Relaxed structures from a DFT study of N on Si's site at the stacking fault on (0001) in TaSi2 (P6222)

They can include metastable forms and reference structures, such as a clean host or a free molecule. Learned potentials proposed many of the starting structures, and made any amorphous part.

A guest at one site (NSi95Ta48), relaxed in r2SCAN:
144
Lattice="9.5525 0 0 -4.7762 8.2727 0 -1.1941 2.0682 26.3505" pbc="T T T"
N 6.304 3.928 0.443
Si 1.093 0.649 1.042
Ta 8.315 2.06 1.031
Si 1.235 3.5 1.03
Si -1.419 4.712 0.967
Si 3.524 4.744 1.048
Ta 1.199 6.22 1.032
Si -1.144 7.599 1.041
Si 5.873 0.71 1.086
Ta 3.492 2.027 1.054
Ta 5.916 6.15 1.052
Si 3.606 7.613 1.05
Si -0.044 1.31 3.227
Si 4.77 1.364 3.214
Si 2.341 2.82 3.231
Si 7.108 2.78 3.241
Ta -0.056 4.122 3.181
Ta 4.753 4.132 3.235
Si -2.43 5.431 3.211
Si 2.354 5.428 3.222
Si -0.033 6.934 3.208
Si 4.748 6.956 3.222
Ta -2.415 8.262 3.21
Ta 2.357 8.252 3.242
Si 3.616 0.631 5.405
Si 8.396 0.628 5.417
Ta 1.166 2.05 5.414
Ta 5.942 2.038 5.441
Si -1.281 3.445 5.392
Si 3.507 3.458 5.406
Si 1.212 4.772 5.402
Si 6 4.763 5.414
Ta -1.221 6.174 5.397
Ta 3.56 6.173 5.402
Si -3.661 7.599 5.408
Si 1.102 7.595 5.414
Si 1.117 0.637 7.6
Si 5.892 0.631 7.61
Ta 3.565 2.048 7.601
Ta 8.34 2.046 7.602
Si 1.235 3.459 7.599
Si 6.016 3.461 7.606
Si -1.27 4.772 7.597
Si 3.503 4.776 7.598
Ta 1.173 6.182 7.602
Ta 5.954 6.184 7.601
Si -1.158 7.592 7.596
Si 3.622 7.587 7.599
Si -0.009 1.273 9.785
Si 4.764 1.275 9.785
Si 2.375 2.836 9.784
Si 7.153 2.834 9.785
Ta -0.01 4.123 9.801
Ta 4.764 4.124 9.799
Si -2.397 5.411 9.782
Si 2.378 5.41 9.784
Si -0.014 6.973 9.784
Si 4.765 6.971 9.785
Ta -2.4 8.259 9.801
Ta 2.378 8.259 9.802
Ta 1.186 2.055 11.94
Ta 5.963 2.053 11.939
Ta -1.202 6.19 11.939
Ta 3.575 6.19 11.939
Si -1.212 3.33 11.993
Si 3.565 3.33 11.992
Si 1.2 4.916 11.991
Si 5.976 4.916 11.99
Si -3.6 7.465 11.991
Si 1.176 7.466 11.991
Si -1.19 9.052 11.992
Si 3.588 9.052 11.992
Si 2.392 1.349 14.228
Si 7.168 1.349 14.227
Si 0.001 2.779 14.228
Si 4.778 2.78 14.228
Ta -2.385 4.133 14.211
Ta 2.391 4.132 14.211
Si 0.004 5.486 14.227
Si 4.78 5.486 14.227
Si -2.387 6.915 14.227
Si 2.39 6.916 14.227
Ta -4.774 8.269 14.211
Ta 0.003 8.269 14.21
Si -1.208 3.377 16.449
Si 3.57 3.378 16.45
Si 1.23 4.911 16.448
Si 6.005 4.91 16.448
Si -3.596 7.514 16.449
Si 1.181 7.514 16.449
Si -1.157 9.046 16.448
Si 3.616 9.045 16.448
Ta 1.207 2.075 16.497
Ta 5.983 2.075 16.497
Ta -1.182 6.211 16.496
Ta 3.594 6.212 16.496
Ta 0.014 4.144 18.641
Ta 4.79 4.146 18.647
Si -2.443 5.554 18.647
Si 0.084 6.872 18.647
Si 4.857 6.871 18.649
Ta -2.376 8.286 18.643
Ta 2.4 8.281 18.645
Si -4.833 9.693 18.647
Si 2.471 2.74 18.651
Si 7.246 2.736 18.651
Si 2.334 5.555 18.652
Si -0.053 9.696 18.65
Si -0.034 2.733 20.834
Si 4.742 2.737 20.84
Ta -2.369 4.149 20.841
Ta 2.414 4.149 20.846
Si 0.086 5.56 20.825
Si 4.853 5.567 20.838
Si -2.421 6.869 20.819
Si 2.361 6.869 20.836
Ta -4.754 8.29 20.83
Ta 0.025 8.284 20.836
Si -2.31 9.702 20.834
Si 2.463 9.701 20.836
Ta 1.222 2.081 23.027
Ta 5.994 2.094 23.034
Si -1.17 3.385 23.024
Si 1.223 4.912 23.032
Si 5.99 4.915 23.048
Ta -1.162 6.226 23.002
Ta 3.616 6.218 23.048
Si -3.54 7.534 22.993
Si 1.225 7.529 23.026
Si 3.606 9.038 23.03
Si -1.16 9.052 23.017
Si 3.622 3.423 23.058
Si 2.469 2.728 25.217
Si 7.238 2.72 25.216
Ta 0.027 4.132 25.213
Si -2.321 5.529 25.173
Si 2.365 5.544 25.235
Si 0.07 6.875 25.206
Si 4.897 6.924 25.188
Ta -2.353 8.286 25.192
Ta 2.399 8.274 25.218
Si -4.811 9.677 25.221
Si -0.035 9.733 25.223
Ta 4.81 4.229 25.315

A guest at one site (NSi95Ta48), relaxed in r2SCAN:
144
Lattice="9.5525 0 0 -4.7762 8.2727 0 -1.1941 2.0682 26.3505" pbc="T T T"
Si 1.153 0.634 1.035
Si 5.94 0.618 1.043
Ta -1.172 2.052 1.024
Ta 3.595 2.053 1.046
Si 1.284 3.455 1.025
Si 5.985 3.451 1.027
Si -1.215 4.777 1.021
Ta 1.233 6.164 0.996
Si -1.103 7.597 1.036
Si 3.661 7.582 1.04
Si 3.591 4.765 1.053
Ta -3.551 6.19 1.057
Si 0.023 1.302 3.221
Si 4.803 1.31 3.217
Si 2.426 2.816 3.225
Si 7.196 2.818 3.217
Ta 0.038 4.129 3.214
Si -2.353 5.43 3.226
Si 2.431 5.441 3.203
Si 0.037 6.938 3.215
Si 4.808 6.958 3.229
Ta -2.351 8.271 3.217
Ta 2.415 8.259 3.23
Ta 4.816 4.128 3.256
Si 3.665 0.65 5.411
Si 8.441 0.652 5.414
Ta 1.217 2.065 5.407
Ta 5.993 2.065 5.408
Si -1.225 3.474 5.41
Si 3.541 3.479 5.42
Si 1.279 4.79 5.411
Si 6.059 4.79 5.423
Ta -1.167 6.199 5.408
Ta 3.607 6.2 5.409
Si -3.612 7.615 5.412
Si 1.157 7.612 5.413
Si 1.148 0.658 7.6
Si 5.925 0.657 7.6
Ta -1.18 2.066 7.604
Ta 3.597 2.065 7.604
Si 1.266 3.476 7.599
Si 6.044 3.473 7.602
Si -1.24 4.792 7.599
Si 3.537 4.796 7.601
Ta -3.568 6.205 7.606
Ta 1.207 6.203 7.605
Si -1.121 7.61 7.6
Si 3.655 7.612 7.6
Si 0.009 1.285 9.785
Si 4.785 1.284 9.786
Si 2.395 2.848 9.785
Si 7.172 2.848 9.787
Ta 0.009 4.135 9.8
Ta 4.785 4.133 9.8
Si -2.379 5.42 9.786
Si 2.397 5.421 9.786
Si 0.007 6.983 9.786
Si 4.784 6.984 9.787
Ta -2.379 8.271 9.801
Ta 2.397 8.27 9.8
Ta 1.195 2.071 11.939
Ta 5.971 2.072 11.94
Ta -1.193 6.208 11.94
Ta 3.583 6.208 11.94
Si -1.203 3.347 11.993
Si 3.572 3.348 11.993
Si 1.207 4.933 11.992
Si 5.983 4.934 11.992
Si -3.592 7.484 11.993
Si 1.184 7.483 11.993
Si -1.181 9.07 11.992
Si 3.595 9.07 11.992
Si 2.385 1.358 14.228
Si 7.162 1.357 14.228
Si -0.005 2.787 14.229
Si 4.769 2.789 14.228
Ta 2.384 4.141 14.213
Ta 7.158 4.141 14.212
Si -0.002 5.493 14.228
Si 4.772 5.494 14.23
Si -2.397 6.926 14.228
Si 2.382 6.924 14.228
Ta -0.005 8.278 14.212
Ta 4.771 8.277 14.213
Si -1.23 3.374 16.448
Si 1.209 4.909 16.449
Si 1.161 7.514 16.448
Si -1.181 9.047 16.448
Ta 1.184 2.074 16.498
Ta 5.96 2.075 16.495
Si 3.548 3.378 16.453
Si 5.98 4.906 16.452
Ta -1.209 6.208 16.495
Ta 3.571 6.211 16.501
Si -3.621 7.512 16.453
Si 3.595 9.044 16.452
Si 7.215 2.739 18.65
Ta -0.024 4.147 18.637
Si -2.477 5.559 18.649
Si 0.05 6.877 18.635
Ta -2.407 8.289 18.645
Si -0.087 9.703 18.642
Si 2.436 2.745 18.653
Ta 4.754 4.153 18.655
Si 2.3 5.557 18.654
Si 4.823 6.873 18.657
Ta 2.37 8.282 18.65
Si -4.861 9.693 18.652
Si -0.073 2.737 20.84
Si 4.692 2.737 20.842
Ta 7.142 4.155 20.837
Si 0.021 5.578 20.803
Si -2.477 6.876 20.827
Ta -0.033 8.29 20.814
Ta 4.743 8.281 20.844
Si -2.358 9.709 20.836
Si 2.429 9.706 20.835
Ta 2.362 4.158 20.859
Si 4.776 5.565 20.869
Si 2.306 6.863 20.859
Ta 1.188 2.078 23.035
Ta 5.961 2.094 23.029
Si -1.199 3.403 23.033
Si 3.57 3.413 23.047
Si 1.111 4.916 23.002
Si 5.957 4.911 23.029
Ta -1.221 6.231 23.008
Si -3.634 7.512 23.035
Si 1.149 7.633 22.986
Si -1.212 9.033 23.019
Si 3.58 9.045 23.029
Ta 3.486 6.188 23.131
N 1.806 5.559 24.615
Si 0.212 6.758 25.131
Si 2.488 2.748 25.212
Si 7.249 2.693 25.207
Ta 0.073 4.118 25.216
Ta 4.857 4.081 25.217
Si -2.426 5.551 25.205
Si 4.805 6.801 25.25
Ta 2.415 8.243 25.196
Ta -2.405 8.271 25.195
Si -4.815 9.658 25.215
Si -0.066 9.662 25.195

A guest at one site (NSi95Ta48), relaxed in r2SCAN:
144
Lattice="9.5525 0 0 -4.7762 8.2727 0 -1.1941 2.0682 26.3505" pbc="T T T"
Si 1.143 0.652 1.043
Si 5.918 0.651 1.043
Ta -1.186 2.065 1.043
Ta 3.591 2.064 1.043
Si 1.261 3.477 1.045
Si 6.036 3.478 1.043
Si -1.245 4.788 1.045
Si 3.531 4.788 1.044
Ta -3.575 6.201 1.044
Ta 1.202 6.201 1.044
Si -1.126 7.614 1.043
Si 3.65 7.613 1.044
Si 0.008 1.299 3.23
Si 4.785 1.299 3.232
Si 2.4 2.816 3.232
Si 7.172 2.815 3.233
Ta 0.009 4.126 3.235
Ta 4.785 4.127 3.232
Si -2.383 5.437 3.234
Si 2.398 5.438 3.234
Si 0.009 6.953 3.231
Si 4.784 6.951 3.235
Ta -2.379 8.261 3.23
Ta 2.397 8.262 3.231
Si 3.657 0.636 5.418
Si 8.43 0.638 5.421
Ta 1.203 2.052 5.408
Ta 5.982 2.051 5.419
Si -1.244 3.464 5.423
Si 3.535 3.465 5.424
Si 1.269 4.774 5.425
Si 6.04 4.773 5.425
Ta -1.182 6.185 5.417
Ta 3.598 6.184 5.426
Si -3.628 7.602 5.423
Si 1.15 7.591 5.421
Si 1.151 0.646 7.605
Si 5.946 0.626 7.594
Ta 3.601 2.041 7.607
Ta -1.177 2.055 7.612
Si 1.261 3.454 7.596
Si 6.022 3.46 7.63
Si -1.241 4.777 7.611
Si 3.559 4.769 7.635
Ta -3.569 6.19 7.614
Ta 1.224 6.174 7.622
Si -1.113 7.588 7.605
Si 3.662 7.596 7.616
Si 4.821 1.196 9.737
Si 0.031 1.28 9.809
Si 2.43 2.791 9.792
Si 7.188 2.835 9.792
Ta 0.026 4.122 9.811
Si -2.402 5.393 9.796
Si 2.421 5.382 9.824
Si 0.005 6.94 9.796
Si 4.789 6.981 9.801
Ta -2.371 8.237 9.791
Ta 2.413 8.251 9.812
Ta 4.735 4.013 9.907
N 3.425 2.849 11.404
Si 3.578 0.989 11.92
Ta 5.949 2.119 11.914
Ta -1.203 6.17 11.937
Ta 1.226 2.154 11.955
Si -1.209 3.375 12
Si 1.262 4.943 12.017
Si 5.929 4.947 12.02
Ta 3.575 6.309 11.954
Si -3.567 7.494 11.986
Si 1.16 7.48 11.988
Si 3.586 9.094 11.983
Si 2.377 1.395 14.184
Si 7.158 1.391 14.209
Si -0.023 2.812 14.227
Si 4.763 2.848 14.246
Ta -2.396 4.168 14.211
Si -0.002 5.518 14.223
Si 4.716 5.472 14.189
Si -2.385 6.967 14.199
Si 2.355 6.952 14.222
Ta -0.027 8.333 14.16
Ta 4.76 8.298 14.188
Ta 2.353 4.157 14.271
Si -1.232 3.399 16.442
Si 1.198 4.928 16.449
Si 5.971 4.941 16.433
Si -3.619 7.526 16.428
Si 1.151 7.55 16.43
Si -1.189 9.064 16.426
Si 3.595 9.066 16.434
Ta 1.181 2.106 16.481
Ta 5.96 2.093 16.478
Si 3.556 3.395 16.456
Ta -1.213 6.242 16.484
Ta 3.563 6.226 16.484
Si 2.447 2.741 18.64
Si 7.222 2.747 18.638
Ta -0.01 4.154 18.636
Ta 4.772 4.154 18.64
Si -2.46 5.564 18.638
Si 2.313 5.564 18.638
Si 0.06 6.884 18.638
Si 4.836 6.884 18.635
Ta -2.393 8.289 18.634
Ta 2.38 8.291 18.633
Si -4.849 9.697 18.637
Si -0.075 9.697 18.637
Si -0.059 2.734 20.825
Si 4.719 2.734 20.825
Ta -2.391 4.151 20.829
Ta 2.387 4.152 20.827
Si 0.055 5.566 20.825
Si 4.83 5.568 20.826
Si -2.448 6.871 20.823
Si 2.33 6.873 20.824
Ta -4.78 8.288 20.827
Ta -0.003 8.286 20.83
Si -2.336 9.701 20.824
Si 2.442 9.702 20.825
Ta 1.193 2.077 23.019
Ta 5.968 2.076 23.019
Si -1.195 3.387 23.016
Si 3.581 3.387 23.016
Si 1.193 4.903 23.017
Si 5.968 4.903 23.017
Ta -1.196 6.214 23.018
Ta 3.581 6.213 23.02
Si -3.583 7.524 23.015
Si 1.193 7.523 23.016
Si -1.196 9.039 23.017
Si 3.58 9.039 23.016
Si 2.45 2.724 25.205
Si 7.226 2.724 25.206
Ta 0.003 4.137 25.206
Ta 4.779 4.137 25.206
Si -2.443 5.55 25.206
Si 2.333 5.549 25.207
Si 0.061 6.861 25.205
Si 4.838 6.862 25.206
Ta -2.385 8.273 25.206
Ta 2.391 8.273 25.205
Si -4.832 9.685 25.207
Si -0.056 9.685 25.207

A guest at one site (NSi95Ta48), relaxed in r2SCAN:
144
Lattice="9.5525 0 0 -4.7762 8.2727 0 -1.1941 2.0682 26.3505" pbc="T T T"
Si 1.133 0.656 1.038
Si 5.909 0.657 1.038
Ta 3.581 2.071 1.039
Ta 8.356 2.07 1.038
Si 1.251 3.482 1.039
Si 6.026 3.483 1.038
Si -1.255 4.794 1.039
Si 3.521 4.794 1.039
Ta 1.192 6.206 1.038
Ta 5.968 6.206 1.039
Si -1.138 7.62 1.038
Si 3.639 7.619 1.039
Si -0.003 1.311 3.228
Si 4.772 1.312 3.229
Si 2.386 2.826 3.228
Si 7.162 2.826 3.228
Ta -0.003 4.137 3.229
Ta 4.773 4.137 3.228
Si -2.392 5.449 3.229
Si 2.385 5.449 3.229
Si -0.001 6.963 3.23
Si 4.775 6.962 3.23
Ta -2.391 8.274 3.228
Ta 2.385 8.273 3.228
Si 3.635 0.657 5.421
Si 8.412 0.654 5.419
Ta 1.19 2.07 5.412
Ta 5.967 2.069 5.415
Si -1.254 3.482 5.42
Si 3.521 3.482 5.42
Si 1.249 4.791 5.42
Si 6.026 4.793 5.418
Ta -1.197 6.206 5.415
Ta 3.578 6.206 5.416
Si -3.645 7.62 5.42
Si 1.132 7.622 5.422
Si 1.128 0.662 7.61
Si 5.9 0.666 7.615
Ta 3.579 2.071 7.612
Ta 8.354 2.065 7.605
Si 1.257 3.473 7.607
Si 6.02 3.478 7.609
Si -1.258 4.793 7.605
Si 3.523 4.795 7.609
Ta 1.191 6.205 7.612
Ta 5.964 6.206 7.609
Si -1.144 7.619 7.608
Si 3.638 7.615 7.609
Si 0.012 1.311 9.811
Si 4.758 1.289 9.819
Si 2.367 2.825 9.812
Si 7.153 2.846 9.776
Ta -0.005 4.134 9.795
Ta 4.766 4.136 9.812
Si -2.39 5.431 9.786
Si 2.389 5.415 9.794
Si -0.011 6.985 9.788
Si 4.774 6.997 9.798
Ta -2.392 8.281 9.809
Ta 2.39 8.283 9.802
Ta 5.982 2.064 11.941
Ta -1.189 6.191 11.938
Ta 1.196 2.064 12.025
Si -1.218 3.341 11.972
Si 3.589 3.312 12.03
Si 1.198 4.922 11.987
Si 5.971 4.948 11.985
Ta 3.578 6.207 11.951
Si -3.565 7.498 12.012
Si 1.178 7.485 11.979
Si 3.575 9.067 12.001
Si -1.233 9.052 12.083
Si 7.172 1.367 14.222
N 1.243 1.952 14.206
Si 4.769 2.754 14.225
Si -0.16 3.029 14.234
Ta 2.37 4.117 14.205
Ta 7.124 4.168 14.206
Si 0.011 5.54 14.217
Si 4.768 5.518 14.22
Si 2.354 6.931 14.221
Si -2.355 6.982 14.219
Ta -4.758 8.303 14.208
Ta 0.063 8.269 14.204
Si -1.216 9.036 16.338
Ta 1.192 2.07 16.396
Si 3.576 3.339 16.401
Si 1.211 4.901 16.439
Si 5.984 4.921 16.441
Si -3.576 7.519 16.414
Si 3.594 9.041 16.432
Ta 5.986 2.073 16.491
Si -1.227 3.369 16.462
Ta -1.187 6.192 16.487
Ta 3.58 6.212 16.47
Si 1.16 7.515 16.452
Si 2.436 2.721 18.609
Ta 0.005 4.13 18.64
Ta 4.768 4.132 18.624
Si -2.449 5.545 18.641
Si 2.324 5.546 18.628
Si 0.061 6.863 18.637
Si 4.847 6.871 18.622
Ta -2.387 8.274 18.618
Ta 2.39 8.282 18.633
Si -4.826 9.689 18.61
Si -0.085 9.67 18.605
Si 7.233 2.724 18.656
Si -0.06 2.718 20.822
Si 4.719 2.719 20.809
Ta 2.389 4.136 20.817
Ta 7.16 4.14 20.83
Si 0.057 5.548 20.822
Si 4.834 5.556 20.813
Si -2.445 6.866 20.816
Si 2.334 6.859 20.817
Ta -4.776 8.277 20.819
Ta 0.001 8.275 20.821
Si -2.331 9.69 20.814
Si 2.445 9.686 20.823
Ta 1.195 2.069 23.016
Ta 5.969 2.07 23.012
Si -1.192 3.379 23.01
Si 3.584 3.381 23.006
Si 1.195 4.893 23.008
Si 5.967 4.898 23.011
Ta -1.194 6.207 23.013
Ta 3.582 6.206 23.012
Si -3.584 7.519 23.007
Si 1.194 7.515 23.009
Si -1.196 9.033 23.007
Si 3.583 9.03 23.01
Si 2.447 2.727 25.2
Si 7.221 2.727 25.2
Ta -0.002 4.138 25.199
Ta 4.774 4.139 25.2
Si -2.449 5.55 25.199
Si 2.329 5.55 25.199
Si 0.058 6.862 25.199
Si 4.833 6.864 25.199
Ta -2.39 8.275 25.198
Ta 2.386 8.275 25.2
Si -4.836 9.687 25.202
Si -0.06 9.686 25.199

A guest at one site (NSi95Ta48), relaxed in r2SCAN with forces of up to 0.11 eV/Å left:
144
Lattice="9.5525 0 0 -4.7762 8.2727 0 -1.1941 2.0682 26.3505" pbc="T T T"
Si 1.137 0.665 1.041
Si 5.912 0.666 1.042
Ta -1.195 2.08 1.041
Ta 3.584 2.079 1.039
Si 1.253 3.492 1.041
Si 6.029 3.492 1.042
Si -1.253 4.804 1.042
Si 3.522 4.803 1.044
Ta -3.581 6.215 1.041
Ta 1.195 6.216 1.041
Si -1.134 7.628 1.042
Si 3.642 7.625 1.044
Si -0.001 1.321 3.223
Si 4.779 1.332 3.231
Si 2.397 2.847 3.221
Si 7.166 2.845 3.231
Ta 0.003 4.154 3.23
Ta 4.778 4.158 3.231
Si -2.39 5.465 3.232
Si 2.387 5.47 3.236
Si 0.004 6.979 3.23
Si 4.783 6.979 3.236
Ta -2.389 8.289 3.232
Ta 2.389 8.29 3.23
Si 3.645 0.68 5.416
Si 8.419 0.68 5.414
Ta 1.197 2.101 5.384
Ta 5.979 2.097 5.419
Si -1.248 3.501 5.419
Si 3.519 3.515 5.42
Si 1.253 4.813 5.429
Si 6.016 4.831 5.43
Ta -1.2 6.233 5.413
Ta 3.588 6.234 5.429
Si 1.131 7.639 5.423
Si -3.633 7.658 5.448
Si 1.127 0.736 7.607
Si 5.893 0.679 7.607
Ta 3.573 2.098 7.592
Ta 8.333 2.087 7.573
Si 1.19 3.444 7.622
Si 6.021 3.508 7.609
Si -1.283 4.83 7.601
Si 3.52 4.829 7.627
Ta 1.181 6.226 7.62
Si -1.162 7.643 7.613
Si 3.622 7.65 7.624
Ta -3.609 6.253 7.655
Si 4.755 1.307 9.774
Si 2.306 2.848 9.752
Si 7.212 2.859 9.772
Ta 4.756 4.102 9.81
Ta -0.017 4.229 9.789
Si -2.42 5.424 9.797
Si 2.402 5.42 9.791
Si -0.015 7.005 9.791
Ta -2.411 8.296 9.821
Ta 2.409 8.349 9.792
Si 4.75 7.17 9.875
N -5.002 9.042 10.394
Ta 1.123 1.933 11.83
Ta 5.975 2.047 11.925
Ta -1.184 6.171 11.937
Si -1.189 3.298 11.955
Si 3.531 3.301 11.971
Si 1.206 4.914 11.976
Si 5.974 4.872 11.988
Ta 3.58 6.146 11.956
Si -3.568 7.382 12.047
Si 1.199 7.463 11.972
Si -1.179 9.042 11.986
Si 3.6 8.981 12.011
Si 2.373 1.346 14.187
Si 7.162 1.33 14.237
Si 0.023 2.747 14.188
Si 4.769 2.752 14.214
Ta 2.392 4.11 14.197
Ta 7.179 4.098 14.194
Si 0.009 5.455 14.212
Si 4.786 5.459 14.225
Si -2.376 6.888 14.234
Si 2.387 6.885 14.228
Ta 0.002 8.249 14.199
Ta 4.78 8.237 14.212
Si -1.204 3.348 16.433
Si 3.562 3.354 16.435
Si 1.227 4.883 16.438
Si 6.004 4.879 16.436
Si -3.598 7.486 16.443
Si 1.177 7.486 16.436
Si -1.169 9.024 16.428
Si 3.615 9.019 16.44
Ta 1.201 2.049 16.478
Ta 5.976 2.048 16.485
Ta -1.184 6.182 16.488
Ta 3.591 6.188 16.492
Si 2.458 2.715 18.637
Si 7.238 2.716 18.637
Ta 0.002 4.126 18.635
Ta 4.779 4.124 18.634
Si -2.452 5.534 18.639
Si 2.323 5.534 18.64
Si 0.071 6.852 18.64
Si 4.85 6.851 18.642
Ta -2.383 8.262 18.635
Ta 2.393 8.262 18.633
Si -4.837 9.673 18.639
Si -0.067 9.671 18.636
Si -0.053 2.714 20.823
Si 4.724 2.713 20.823
Ta -2.384 4.128 20.827
Ta 2.393 4.129 20.827
Si 0.06 5.544 20.824
Si 4.836 5.544 20.824
Si -2.44 6.85 20.824
Si 2.336 6.85 20.824
Ta -4.772 8.266 20.828
Ta 0.003 8.266 20.827
Si -2.329 9.681 20.822
Si 2.447 9.681 20.823
Ta 1.198 2.067 23.017
Ta 5.975 2.068 23.019
Si -1.189 3.378 23.015
Si 3.587 3.378 23.015
Si 1.199 4.893 23.015
Si 5.975 4.893 23.015
Ta -1.189 6.204 23.018
Ta 3.587 6.203 23.018
Si -3.577 7.514 23.015
Si 1.199 7.515 23.015
Si -1.19 9.03 23.014
Si 3.586 9.03 23.015
Si 2.449 2.731 25.204
Si 7.225 2.73 25.205
Ta 0.001 4.144 25.204
Ta 4.778 4.144 25.203
Si -2.446 5.556 25.204
Si 2.33 5.557 25.204
Si 0.061 6.868 25.204
Si 4.836 6.868 25.205
Ta -2.387 8.281 25.204
Ta 2.389 8.28 25.204
Si -4.833 9.693 25.203
Si -0.057 9.693 25.204

A guest at one site (NSi95Ta48), relaxed in r2SCAN:
144
Lattice="9.5525 0 0 -4.7762 8.2727 0 -1.1941 2.0682 26.3505" pbc="T T T"
Si 1.109 0.622 1.036
Si 5.872 0.679 1.031
Ta 3.502 2.01 1.026
Ta 8.286 2.047 1.027
Si 1.233 3.482 1.037
Si 3.554 4.73 0.993
Ta 1.211 6.201 1.048
Ta 5.943 6.171 1.047
Si -1.126 7.592 1.048
Si 3.621 7.588 1.028
Si -1.406 4.686 1.113
N 6.557 3.493 1.634
Ta 4.873 4.119 3.115
Si 0.005 1.334 3.21
Si 4.79 1.343 3.195
Si 2.404 2.842 3.213
Si 7.251 2.846 3.242
Ta 0.029 4.16 3.237
Si 2.442 5.442 3.207
Si 0.019 6.963 3.224
Si 4.781 6.976 3.214
Ta -2.378 8.298 3.216
Ta 2.395 8.281 3.211
Si -2.343 5.565 3.257
Si 3.67 0.67 5.398
Si 8.434 0.671 5.4
Ta 1.218 2.085 5.402
Ta 5.998 2.089 5.381
Si -1.215 3.507 5.437
Si 3.581 3.493 5.372
Si 1.287 4.809 5.413
Si 6.055 4.797 5.382
Ta -1.16 6.221 5.427
Ta 3.616 6.213 5.396
Si -3.624 7.635 5.405
Si 1.163 7.637 5.404
Si 1.153 0.671 7.592
Si 5.933 0.678 7.59
Ta -1.171 2.078 7.603
Ta 3.604 2.084 7.586
Si 1.275 3.488 7.593
Si 6.051 3.486 7.588
Si -1.234 4.809 7.607
Si 3.546 4.805 7.586
Ta -3.564 6.214 7.591
Ta 1.214 6.221 7.596
Si -1.115 7.634 7.601
Si 3.66 7.622 7.591
Si 0.013 1.292 9.779
Si 4.789 1.295 9.774
Si 2.403 2.854 9.776
Si 7.174 2.856 9.778
Ta 0.016 4.14 9.794
Ta 4.79 4.144 9.789
Si -2.376 5.431 9.779
Si 2.405 5.429 9.775
Si 0.012 6.994 9.779
Si 4.789 6.991 9.776
Ta -2.376 8.281 9.795
Ta 2.401 8.279 9.792
Ta 1.203 2.075 11.931
Ta 5.978 2.074 11.931
Ta -1.186 6.212 11.931
Ta 3.591 6.211 11.931
Si -1.198 3.349 11.984
Si 3.581 3.35 11.983
Si 1.215 4.937 11.984
Si 5.99 4.936 11.984
Si -3.585 7.485 11.984
Si 1.191 7.487 11.983
Si -1.173 9.073 11.984
Si 3.601 9.072 11.984
Si 2.39 1.353 14.219
Si 7.165 1.353 14.219
Si -0.002 2.783 14.22
Si 4.776 2.782 14.22
Ta -2.388 4.136 14.205
Ta 2.388 4.136 14.203
Si 0.001 5.489 14.219
Si 4.778 5.489 14.22
Si -2.39 6.919 14.22
Si 2.386 6.92 14.219
Ta -4.776 8.273 14.202
Ta 0.001 8.272 14.204
Si -1.226 3.364 16.442
Si 3.551 3.364 16.441
Si 1.211 4.897 16.44
Si 5.987 4.898 16.442
Si -3.614 7.501 16.441
Si 1.162 7.5 16.442
Si -1.177 9.033 16.441
Si 3.599 9.034 16.44
Ta 1.186 2.062 16.489
Ta 5.963 2.063 16.489
Ta -1.202 6.199 16.489
Ta 3.574 6.198 16.489
Si 2.444 2.721 18.643
Si 7.22 2.722 18.643
Ta -0.014 4.131 18.636
Ta 4.762 4.13 18.637
Si -2.468 5.542 18.644
Si 2.308 5.539 18.641
Si 0.055 6.856 18.643
Si 4.831 6.859 18.641
Ta -2.401 8.268 18.636
Ta 2.375 8.269 18.635
Si -4.858 9.678 18.642
Si -0.08 9.677 18.642
Si -0.079 2.715 20.826
Si 4.697 2.712 20.829
Ta 2.366 4.13 20.832
Ta 7.143 4.13 20.833
Si 0.03 5.54 20.83
Si 4.816 5.546 20.82
Si -2.468 6.853 20.829
Si 2.303 6.853 20.817
Ta -0.027 8.264 20.831
Ta 4.753 8.266 20.831
Si -2.352 9.679 20.828
Si 2.416 9.682 20.828
Ta 1.168 2.051 23.015
Ta 5.935 2.063 23.028
Si -1.217 3.369 23.022
Si 3.557 3.375 23.025
Si 1.164 4.884 23.026
Si 5.934 4.881 23.017
Ta -1.231 6.194 23.032
Ta 3.545 6.194 22.988
Si -3.625 7.506 23.039
Si 1.16 7.496 23.017
Si -1.229 9.003 23.028
Si 3.551 9.024 23.013
Si 2.419 2.685 25.2
Si 7.206 2.702 25.207
Ta -0.021 4.118 25.219
Ta 4.763 4.119 25.194
Si -2.479 5.52 25.218
Si 2.375 5.517 25.216
Si 0.02 6.845 25.222
Si 4.768 6.831 25.191
Ta -2.427 8.231 25.248
Ta 2.356 8.255 25.187
Si -4.855 9.647 25.203
Si -0.09 9.664 25.208
